Relaxed structures from a DFT study of a free-standing (110) film of 8 cation layers cut from polar orthorhombic (Pca21) HfO2; polar axis c, with 1 × (O replaced by NH) on each face per 36 Å² cell

They can include metastable forms, forms that only their symmetry keeps from distorting, and reference structures, such as a clean host or a free molecule. Many lattices were held, and may come from another functional. Learned potentials proposed many of the starting structures, and made any amorphous part.

A film (2 H, 16 Hf, 2 N and 30 O atoms), relaxed in r2SCAN+rVV10:
50
Lattice="5.0381 0 0 0 7.2419 0 0 0 29.5" pbc="T T F"
H 4.292 5.273 7.016
N 0.032 5.241 7.666
O 2.88 0.869 7.859
O 2.468 5.317 8.098
Hf 1.239 3.61 8.282
Hf 1.314 6.99 8.312
O 0.401 1.736 8.4
O 3.05 3.236 9.19
Hf 3.742 1.399 9.626
Hf 3.775 5.191 9.636
O 5.032 6.875 9.949
O 0.531 4.08 10.036
O 2.492 6.949 10.07
O 5.014 1.787 11.408
O 3.064 4.603 11.486
O 2.488 1.872 11.557
Hf 1.223 0.084 11.721
Hf 1.252 3.531 11.896
O 0.539 5.496 12.324
O 3.052 6.993 12.79
Hf 3.75 1.7 13.254
Hf 3.765 5.191 13.388
O 0.54 0.66 13.619
O 5.02 3.357 13.576
O 2.494 3.487 13.672
O 3.094 1.164 15.1
O 5.037 5.522 15.058
O 2.51 5.656 15.178
Hf 1.283 0.115 15.414
Hf 1.248 3.827 15.366
O 0.584 2.032 15.992
O 3.073 3.537 16.399
Hf 3.777 5.471 16.85
Hf 3.811 1.753 17.085
O 0.024 7.117 17.085
O 2.558 0.042 17.267
O 0.463 4.357 17.302
O 2.427 2.193 18.722
O 2.844 5.053 18.668
Hf 1.255 0.303 18.836
N 4.966 1.874 18.944
Hf 1.079 3.758 19.191
O 0.302 5.905 19.593
O 2.669 0.09 20.361
Hf 3.566 5.446 20.442
Hf 3.634 2.096 20.501
O 4.799 3.774 20.756
O 2.368 3.801 20.864
O 4.539 0.994 21.939
H 0.212 1.341 22.484

A film (2 H, 16 Hf, 2 N and 30 O atoms), relaxed in r2SCAN+rVV10:
50
Lattice="5.0381 0 0 0 7.2419 0 0 0 30.2" pbc="T T F"
H 1.904 3.353 6.985
O 1.415 2.964 7.71
O 4.874 5.292 9.378
Hf 1.092 3.612 9.543
O 2.268 5.328 9.481
O 0.218 1.591 9.826
Hf 1.029 6.926 9.904
O 2.806 3.134 10.584
Hf 3.599 5.208 11.025
N 2.512 7.229 11.267
Hf 3.829 1.589 11.396
O 0.221 3.844 11.518
O 4.993 6.758 11.564
O 2.929 4.72 12.914
O 0.082 1.688 12.978
O 2.59 1.949 13.142
Hf 1.356 0.018 13.184
Hf 1.233 3.562 13.305
O 0.546 5.485 13.82
O 3.131 7.001 14.258
Hf 3.824 1.677 14.823
Hf 3.773 5.185 14.867
O 0.001 3.371 15.016
O 0.609 0.613 15.135
O 2.528 3.506 15.166
O 3.073 1.126 16.615
O 5.024 5.53 16.552
O 2.515 5.667 16.654
Hf 1.264 3.831 16.824
Hf 1.25 0.082 16.982
O 0.538 2.035 17.425
O 3.07 3.529 17.904
Hf 3.788 5.491 18.333
Hf 3.758 1.7 18.509
O 0.562 4.422 18.74
O 5.022 7.153 18.67
O 2.512 7.24 18.824
O 5.03 2.077 20.157
O 3.07 4.946 20.193
O 2.531 2.152 20.282
Hf 1.242 0.387 20.607
Hf 1.276 3.837 20.585
O 0.551 5.791 21.038
O 2.943 0.048 21.828
Hf 3.852 2.039 21.918
Hf 3.778 5.415 21.948
O 5.008 3.71 22.125
O 0.382 0.92 22.372
N 2.575 3.786 22.57
H 1.793 3.757 23.215

A film (2 H, 16 Hf, 2 N and 30 O atoms), relaxed in r2SCAN+rVV10:
50
Lattice="5.0381 0 0 0 7.2419 0 0 0 30.2" pbc="T T F"
H 4.29 5.276 6.991
N 0.033 5.245 7.637
O 2.879 0.872 7.831
O 2.468 5.32 8.076
Hf 1.238 3.614 8.255
Hf 1.313 6.992 8.286
O 0.401 1.74 8.373
O 3.049 3.24 9.165
Hf 3.741 1.402 9.596
Hf 3.774 5.194 9.616
O 5.031 6.878 9.921
O 0.53 4.084 10.009
O 2.492 6.954 10.045
O 5.011 1.791 11.379
O 2.484 1.877 11.531
O 3.062 4.608 11.463
Hf 1.22 0.088 11.693
Hf 1.251 3.539 11.869
O 0.532 5.501 12.297
O 3.041 6.995 12.774
Hf 3.75 1.706 13.219
Hf 3.765 5.198 13.377
O 5.015 3.362 13.548
O 0.537 0.663 13.587
O 2.487 3.499 13.65
O 5.029 5.525 15.035
O 3.111 1.173 15.066
O 2.503 5.658 15.183
Hf 1.235 3.845 15.334
Hf 1.287 0.111 15.378
O 0.594 2.029 15.942
O 3.048 3.545 16.378
Hf 3.734 5.468 16.895
Hf 3.856 1.769 17.017
O 0.052 7.081 17.057
O 2.582 0.098 17.224
O 0.392 4.31 17.286
O 2.453 2.271 18.635
O 2.723 5.183 18.681
Hf 1.289 0.201 18.803
N 5.011 1.801 18.933
Hf 1.061 3.822 19.174
O 0.268 5.896 19.614
Hf 3.527 2.106 20.296
O 2.72 0.196 20.371
O 4.767 3.702 20.717
Hf 3.593 5.419 20.656
O 2.334 3.74 20.823
O 3.923 6.071 22.487
H 4.417 5.683 23.209

A film (2 H, 16 Hf, 2 N and 30 O atoms), relaxed in r2SCAN+rVV10:
50
Lattice="5.0381 0 0 0 7.2419 0 0 0 28.7" pbc="T T F"
H 4.304 5.277 7.001
N 0.041 5.245 7.655
O 2.89 0.872 7.847
O 2.476 5.32 8.08
Hf 1.249 3.613 8.268
Hf 1.322 6.994 8.303
O 0.411 1.739 8.388
O 3.061 3.24 9.173
Hf 3.749 1.4 9.613
Hf 3.785 5.197 9.617
O 0.002 6.88 9.94
O 0.542 4.083 10.022
O 2.499 6.949 10.055
O 5.029 1.792 11.403
O 2.505 1.876 11.536
O 3.076 4.607 11.468
Hf 1.236 0.086 11.721
Hf 1.267 3.533 11.879
O 0.559 5.495 12.314
O 3.083 7.001 12.751
Hf 3.772 1.697 13.229
Hf 3.769 5.197 13.363
O 0.559 0.653 13.619
O 5.03 3.372 13.559
O 2.512 3.477 13.652
O 5.031 5.558 15.046
O 3.078 1.139 15.078
O 2.51 5.663 15.137
Hf 1.25 3.838 15.334
Hf 1.253 0.097 15.468
O 0.563 2.034 15.944
O 3.078 3.54 16.381
Hf 3.785 5.503 16.817
Hf 3.755 1.706 16.976
O 0.557 4.429 17.229
O 5.024 7.159 17.161
O 2.51 0.001 17.295
O 5.017 2.086 18.641
O 3.061 4.951 18.675
O 2.521 2.154 18.758
Hf 1.23 0.394 19.084
Hf 1.267 3.839 19.079
O 0.542 5.795 19.524
O 2.933 0.053 20.306
Hf 3.841 2.042 20.395
Hf 3.768 5.421 20.429
O 4.996 3.714 20.615
O 0.372 0.924 20.849
N 2.561 3.789 21.047
H 1.785 3.761 21.699
